Relaxed surfaces of Ba5Sr2O9 (I4/mmm)

Miller indices refer to the conventional cell with roughly a = 3.8 Å, c = 41.4 Å. A slab's termination, or an adsorbate's site, needn't be the most stable one. Unless it was free, the lattice is the bulk crystal's, which may come from another functional.

A (001) slab (20 Ba, 36 O and 8 Sr atoms), relaxed in r2SCAN:
64
Lattice="7.6143 0 0 0 7.6143 0 0 0 34.6883" pbc="T T F"
O 7.612 0.001 7.923
O 3.799 3.81 7.924
O 7.607 3.81 7.922
O 3.806 7.612 7.923
Ba 5.705 1.905 8.728
Ba 1.899 5.712 8.743
Ba 1.899 1.904 8.764
Ba 5.707 5.712 8.796
O 3.8 0.005 9.408
O 7.608 0.006 9.411
O -0.001 3.802 9.408
O 3.801 3.806 9.409
Ba 3.804 0.002 12.017
Ba 7.611 0.004 12.023
Ba 3.801 3.807 12.022
Ba 7.612 3.804 12.017
O 1.902 1.904 12.097
O 5.701 1.907 12.127
O 1.895 5.714 12.116
O 5.71 5.71 12.074
O 7.606 0.001 14.655
Sr 1.902 1.904 14.672
Sr 5.709 1.907 14.673
O 3.8 3.814 14.655
O 7.609 3.807 14.652
Sr 1.9 5.711 14.671
Sr 5.707 5.712 14.664
O 3.805 7.609 14.652
Ba 3.808 0 17.346
O 1.906 1.902 17.335
Ba 7.612 3.808 17.347
O 5.713 5.708 17.345
Ba 7.611 0.002 17.351
O 5.704 1.906 17.357
Ba 3.803 3.81 17.352
O 1.896 5.714 17.36
O 7.602 0.004 20.047
Sr 1.901 1.902 20.028
Sr 5.707 1.904 20.03
O 3.795 3.812 20.047
O 7.605 3.807 20.044
Sr 1.904 5.712 20.03
Sr 5.711 5.71 20.028
O 3.798 7.612 20.044
O 1.899 1.904 22.582
O 5.698 1.91 22.603
O 1.892 5.718 22.608
O 5.705 5.71 22.598
Ba 7.61 0.001 22.681
Ba 3.802 3.805 22.681
Ba 7.612 3.805 22.678
Ba 3.804 7.612 22.678
O 3.798 0.004 25.289
O 7.606 0.006 25.29
O 3.797 3.809 25.291
O 7.608 3.806 25.289
Ba 5.703 1.905 25.935
Ba 1.895 5.713 25.931
Ba 5.704 5.711 25.939
Ba 1.897 1.905 25.956
O 3.8 0.001 26.776
O 7.604 0.002 26.774
O 3.798 3.81 26.776
O 7.606 3.81 26.774

A (001) slab with H2O added as an adsorbate (20 Ba, 2 H, 37 O and 8 Sr atoms), relaxed in r2SCAN with the first 20 atoms held:
67
Lattice="7.6143 0 0 0 7.6143 0 0 0 34.6883" pbc="T T F"
O 0.001 0.007 6.631
O 3.801 0.003 6.608
O 3.796 3.802 6.631
O 7.613 3.805 6.608
Ba 5.707 1.906 7.201
Ba 1.899 5.713 7.203
Ba 1.899 1.906 7.654
Ba 5.706 5.713 7.675
O 3.799 0.004 8.091
O 7.612 0.004 8.117
O 3.801 3.805 8.117
O 7.613 3.805 8.091
O 1.899 1.906 10.532
O 5.706 5.713 10.474
Ba 3.802 0.004 10.677
Ba 7.611 3.808 10.677
Ba 7.609 0.001 10.751
Ba 3.804 3.81 10.751
O 5.705 1.907 10.996
O 1.898 5.714 10.995
O 3.809 0.002 13.376
O 7.606 0.002 13.398
Sr 1.902 1.902 13.395
Sr 5.707 1.904 13.403
O 3.81 3.806 13.399
O 7.605 3.807 13.377
Sr 1.9 5.712 13.41
Sr 5.709 5.71 13.42
O 1.904 1.901 15.933
O 5.711 5.706 15.947
Ba 0.008 0.004 16.119
Ba 3.799 0.004 16.057
Ba 0.006 3.798 16.052
Ba 3.797 3.8 16.117
O 5.708 1.906 16.245
O 1.9 5.71 16.18
Sr 5.709 1.905 18.746
Sr 5.713 5.698 18.745
O 3.813 0.035 18.795
O 7.609 0.034 18.799
Sr 1.906 1.906 18.847
O 3.815 3.761 18.81
O 7.613 3.757 18.805
Sr 1.902 5.703 18.769
O 5.719 5.693 21.145
O 1.899 5.702 21.249
O 1.914 1.896 21.427
Ba 3.817 7.564 21.431
Ba 7.607 3.846 21.461
Ba 3.811 3.855 21.498
Ba 7.607 7.571 21.464
O 5.707 1.906 21.782
O 0.028 7.514 24.027
O 3.773 3.919 24.1
O 3.815 7.452 24.077
O 7.591 3.925 24.182
Ba 1.945 1.849 24.507
Ba 5.704 1.885 24.474
Ba 1.89 5.713 25.007
Ba 5.675 5.76 25.082
O 3.756 0.037 25.55
O 7.608 0.031 25.5
O 0.102 3.388 25.563
O 3.815 3.785 25.578
H 7.515 4.349 26.742
O 7.402 5.176 27.324
H 7.38 4.891 28.238

A (001) slab with H2O added as an adsorbate (20 Ba, 2 H, 37 O and 8 Sr atoms), relaxed in r2SCAN with the first 20 atoms held:
67
Lattice="7.6143 0 0 0 7.6143 0 0 0 34.6883" pbc="T T F"
O 0.001 0.007 6.631
O 3.801 0.003 6.608
O 3.796 3.802 6.631
O 7.613 3.805 6.608
Ba 5.707 1.906 7.201
Ba 1.899 5.713 7.203
Ba 1.899 1.906 7.654
Ba 5.706 5.713 7.675
O 3.799 0.004 8.091
O 7.612 0.004 8.117
O 3.801 3.805 8.117
O 7.613 3.805 8.091
O 1.899 1.906 10.532
O 5.706 5.713 10.474
Ba 3.802 0.004 10.677
Ba 7.611 3.808 10.677
Ba 7.609 0.001 10.751
Ba 3.804 3.81 10.751
O 5.705 1.907 10.996
O 1.898 5.714 10.995
O 3.802 0 13.37
Sr 1.899 1.907 13.396
Sr 5.706 1.907 13.409
O 3.8 3.815 13.4
O 7.609 3.817 13.371
Sr 1.899 5.714 13.403
Sr 5.706 5.714 13.414
O 7.609 7.612 13.401
O 1.898 1.907 15.93
O 5.707 5.715 15.935
Ba 3.8 0.008 16.049
Ba 7.611 3.808 16.048
Ba 7.609 0.01 16.121
Ba 3.801 3.806 16.122
O 5.705 1.908 16.196
O 1.896 5.717 16.245
Sr 1.894 5.718 18.744
Sr 1.893 1.907 18.803
Sr 5.706 1.909 18.778
O 0.02 3.826 18.783
O 3.776 3.828 18.81
Sr 5.709 5.719 18.771
O 0.023 7.6 18.821
O 3.779 7.606 18.78
O 5.712 5.719 21.205
O 1.896 1.905 21.281
O 5.705 1.909 21.291
Ba 3.814 0.008 21.42
Ba 7.593 3.812 21.427
Ba 7.576 0.024 21.502
Ba 3.831 3.799 21.47
O 1.894 5.719 21.771
O 3.859 0.019 24.039
O 3.874 3.768 24.079
O 7.56 3.789 24.056
O 7.547 0.057 24.163
Ba 1.919 5.698 24.453
Ba 1.912 1.906 24.759
Ba 5.668 1.947 24.89
Ba 5.706 5.714 24.908
O 3.822 0.02 25.524
O 0.005 3.765 25.54
O 3.764 3.841 25.559
O 0.175 7.46 25.616
H 7.034 0.622 26.958
O 6.399 1.115 27.527
H 6.923 1.562 28.196

A (001) slab with H2O added as an adsorbate (20 Ba, 2 H, 37 O and 8 Sr atoms), relaxed in r2SCAN with the first 20 atoms held:
67
Lattice="7.6143 0 0 0 7.6143 0 0 0 34.6883" pbc="T T F"
O 0.001 0.007 6.631
O 3.801 0.003 6.608
O 3.796 3.802 6.631
O 7.613 3.805 6.608
Ba 5.707 1.906 7.201
Ba 1.899 5.713 7.203
Ba 1.899 1.906 7.654
Ba 5.706 5.713 7.675
O 3.799 0.004 8.091
O 7.612 0.004 8.117
O 3.801 3.805 8.117
O 7.613 3.805 8.091
O 1.899 1.906 10.532
O 5.706 5.713 10.474
Ba 3.802 0.004 10.677
Ba 7.611 3.808 10.677
Ba 7.609 0.001 10.751
Ba 3.804 3.81 10.751
O 5.705 1.907 10.996
O 1.898 5.714 10.995
O 7.607 0 13.401
Sr 1.899 1.906 13.399
Sr 5.706 1.906 13.403
O 3.805 3.812 13.4
O 7.608 3.811 13.369
Sr 1.899 5.713 13.401
Sr 5.706 5.713 13.41
O 3.806 7.613 13.369
O 1.899 1.905 15.914
O 5.707 5.712 15.911
Ba 3.802 0 16.051
Ba 7.61 -0.001 16.134
Ba 3.802 3.811 16.134
Ba 7.611 3.81 16.051
O 5.707 1.905 16.271
O 1.898 5.713 16.27
O 3.809 0 18.78
O 7.603 0.002 18.823
Sr 1.897 1.903 18.769
Sr 5.707 1.904 18.769
O 3.809 3.808 18.815
O 7.603 3.808 18.783
Sr 1.898 5.713 18.789
Sr 5.71 5.714 18.793
O 1.898 1.902 21.159
O 5.711 5.713 21.208
Ba 3.799 0.004 21.428
Ba 0 3.804 21.433
Ba 0.006 0.007 21.524
Ba 3.792 3.805 21.502
O 1.895 5.714 21.641
O 5.706 1.904 21.728
O 0.009 0.017 24.142
O 0.007 3.798 24.063
O 3.79 3.803 24.086
O 3.796 7.608 24.051
Ba 5.697 1.906 24.483
Ba 1.899 5.709 24.54
Ba 5.69 5.693 24.931
Ba 1.936 1.923 25.07
O 7.586 3.796 25.548
O 3.818 7.585 25.536
O 3.819 3.818 25.569
O 7.586 7.494 25.62
H 0.319 0.888 27.105
O 0.848 1.491 27.665
H 0.26 2.222 27.878

A (001) slab with H2O added as an adsorbate (20 Ba, 2 H, 37 O and 8 Sr atoms), relaxed in r2SCAN with the first 20 atoms held:
67
Lattice="7.6143 0 0 0 7.6143 0 0 0 34.6883" pbc="T T F"
O 0.001 0.007 6.631
O 3.801 0.003 6.608
O 3.796 3.802 6.631
O 7.613 3.805 6.608
Ba 5.707 1.906 7.201
Ba 1.899 5.713 7.203
Ba 1.899 1.906 7.654
Ba 5.706 5.713 7.675
O 3.799 0.004 8.091
O 7.612 0.004 8.117
O 3.801 3.805 8.117
O 7.613 3.805 8.091
O 1.899 1.906 10.532
O 5.706 5.713 10.474
Ba 3.802 0.004 10.677
Ba 7.611 3.808 10.677
Ba 7.609 0.001 10.751
Ba 3.804 3.81 10.751
O 5.705 1.907 10.996
O 1.898 5.714 10.995
Sr 1.899 1.906 13.397
Sr 5.706 1.906 13.409
O 3.802 3.815 13.4
O 7.61 3.814 13.372
Sr 1.899 5.713 13.403
Sr 5.706 5.713 13.415
O 3.803 7.611 13.371
O 7.61 7.612 13.402
O 1.898 1.905 15.932
O 5.707 5.713 15.936
Ba 3.801 0.006 16.05
Ba 7.612 3.806 16.049
Ba 7.61 0.008 16.122
Ba 3.802 3.804 16.123
O 5.707 1.906 16.2
O 1.897 5.714 16.247
Sr 1.897 5.715 18.746
Sr 1.894 1.903 18.805
Sr 5.708 1.905 18.781
O 0.02 3.82 18.785
O 3.775 3.827 18.81
Sr 5.711 5.716 18.771
O 0.023 7.6 18.822
O 3.779 7.602 18.781
O 5.713 5.715 21.203
O 1.896 1.902 21.286
O 5.705 1.906 21.298
Ba 3.816 0.002 21.42
Ba 7.595 3.809 21.429
Ba 7.577 0.018 21.505
Ba 3.831 3.798 21.471
O 1.893 5.716 21.77
O 3.862 0.009 24.038
O 3.868 3.77 24.076
O 7.564 3.787 24.06
O 7.551 0.056 24.164
Ba 1.919 5.697 24.46
Ba 1.914 1.904 24.753
Ba 5.663 1.94 24.87
Ba 5.708 5.71 24.918
O 3.817 0.013 25.522
O 0.007 3.753 25.545
O 3.766 3.839 25.556
O 0.156 7.46 25.62
H 7.052 0.692 26.966
O 6.433 1.212 27.529
H 6.981 1.794 28.06
